Relaxed structures: Fd-3m TiW(100) [bcc (100)] on I4/mmm Ba2SnO4(001)

4 cells of TiW(100) on 5 of Ba2SnO4(001), with [01-1] along [2-10]; the film is strained by +3.3% and +3.3% in the plane and −4.1% along its normal. The learned potential PET-MAD placed the film on the substrate, for up to three pairs of terminations. DFT then relaxed up to 6 Å on each side of the interface, with the rest of the substrate held and the rest of the film rigid, and the same atoms of each slab alone.

The strained slab of Fd-3m TiW(100) [bcc (100)] alone (32 Ti and 32 W atoms), relaxed in r2SCAN+rVV10:
64
Lattice="4.1438 8.2876 0 -8.2876 4.1438 0 0 0 24" pbc="T T F"
Ti -1.206 5.561 6.703
Ti -5.349 7.633 6.703
Ti 0.866 9.705 6.703
Ti -3.278 11.777 6.703
W -0.17 2.453 6.962
W -4.314 4.525 6.962
W 1.902 6.597 6.962
W -2.242 8.669 6.962
Ti -2.242 3.489 8.113
Ti -6.386 5.561 8.113
Ti -0.17 7.633 8.113
Ti -4.314 9.705 8.113
W 0.866 4.525 8.195
W -3.278 6.597 8.195
W 2.938 8.669 8.195
W -1.206 10.741 8.195
Ti -0.17 2.453 9.685
Ti -4.314 4.525 9.685
W -1.206 5.561 9.714
Ti 1.902 6.597 9.685
W -5.349 7.633 9.714
Ti -2.242 8.669 9.685
W 0.866 9.705 9.714
W -3.277 11.776 9.714
W -2.241 3.489 11.248
W -6.385 5.561 11.248
W -0.169 7.633 11.248
W -4.313 9.705 11.248
Ti 0.867 4.525 11.267
Ti -3.277 6.597 11.267
Ti 2.939 8.669 11.267
Ti -1.205 10.741 11.267
W -0.17 2.453 12.755
W -4.313 4.525 12.755
Ti -1.206 5.561 12.755
W 1.902 6.597 12.755
Ti -5.349 7.633 12.755
W -2.241 8.669 12.755
Ti 0.866 9.705 12.755
Ti -3.277 11.777 12.755
Ti -2.244 3.491 14.301
W 0.866 4.524 14.27
Ti -6.388 5.563 14.301
W -3.278 6.596 14.27
Ti -0.172 7.635 14.301
W 2.938 8.668 14.27
Ti -4.316 9.707 14.301
W -1.206 10.74 14.27
W -1.206 5.562 15.839
W -5.35 7.633 15.839
W 0.866 9.705 15.839
W -3.278 11.777 15.839
Ti -0.171 2.452 15.86
Ti -4.315 4.524 15.86
Ti 1.901 6.596 15.86
Ti -2.243 8.668 15.86
W -2.241 3.491 17.116
W -6.385 5.563 17.116
W -0.169 7.635 17.116
W -4.313 9.707 17.116
Ti 0.866 4.523 17.33
Ti -3.278 6.595 17.33
Ti 2.938 8.667 17.33
Ti -1.206 10.739 17.33
